Relaxed structures from a DFT study of the reaction CN* → C* + N* on Ru(0001) precovered with 3.9 CN per nm²

They can include metastable forms and reference structures, such as a clean host or a free molecule. Learned potentials proposed many of the starting structures, and made any amorphous part.

A slab (C4N4Ru64), relaxed in rev-vdW-DF2 with the first 32 atoms held:
72
Lattice="10.8425 0 0 -5.4212 9.3898 0 0 0 22.5" pbc="T T F"
Ru 0 1.565 6
Ru 2.711 1.565 6
Ru 5.421 1.565 6
Ru 8.132 1.565 6
Ru -1.355 3.912 6
Ru 1.355 3.912 6
Ru 4.066 3.912 6
Ru 6.777 3.912 6
Ru -2.711 6.26 6
Ru 0 6.26 6
Ru 2.711 6.26 6
Ru 5.421 6.26 6
Ru -4.066 8.607 6
Ru -1.355 8.607 6
Ru 1.355 8.607 6
Ru 4.066 8.607 6
Ru 1.355 0.783 8.138
Ru 4.066 0.783 8.138
Ru 6.777 0.783 8.138
Ru 9.487 0.783 8.138
Ru 0 3.13 8.138
Ru 2.711 3.13 8.138
Ru 5.421 3.13 8.138
Ru 8.132 3.13 8.138
Ru -1.355 5.477 8.138
Ru 1.355 5.477 8.138
Ru 4.066 5.477 8.138
Ru 6.777 5.477 8.138
Ru -2.711 7.825 8.138
Ru 0 7.825 8.138
Ru 2.711 7.825 8.138
Ru 5.421 7.825 8.138
Ru 0.004 1.555 10.282
Ru 2.721 1.55 10.274
Ru 5.42 1.563 10.284
Ru 8.139 1.568 10.257
Ru -1.35 3.916 10.27
Ru 1.355 3.915 10.257
Ru 4.071 3.904 10.276
Ru 6.771 3.904 10.261
Ru 5.422 6.243 10.274
Ru -2.696 6.252 10.253
Ru 0.003 6.256 10.259
Ru 2.709 6.252 10.262
Ru -4.06 8.581 10.251
Ru -1.355 8.617 10.271
Ru 1.354 8.616 10.271
Ru 4.08 8.614 10.276
Ru 1.368 0.756 12.349
Ru 4.094 0.767 12.332
Ru 2.7 3.126 12.348
Ru 5.404 3.148 12.324
Ru 4.09 5.477 12.348
Ru 6.757 5.469 12.345
Ru 2.726 7.836 12.329
Ru 5.43 7.831 12.317
Ru -0.013 7.861 12.313
Ru 6.759 0.756 12.365
Ru 9.468 0.757 12.358
Ru 0.039 3.178 12.352
Ru 8.122 3.15 12.359
Ru -1.325 5.471 12.38
Ru 1.332 5.486 12.371
Ru -2.718 7.85 12.351
C 8.116 1.825 13.816
C -2.52 6.149 13.798
C 2.52 6.178 13.806
C 1.351 2.013 13.861
N -3.54 6.708 14.223
N 3.564 6.673 14.241
N 8.143 0.682 14.28
N 1.32 3.134 14.345
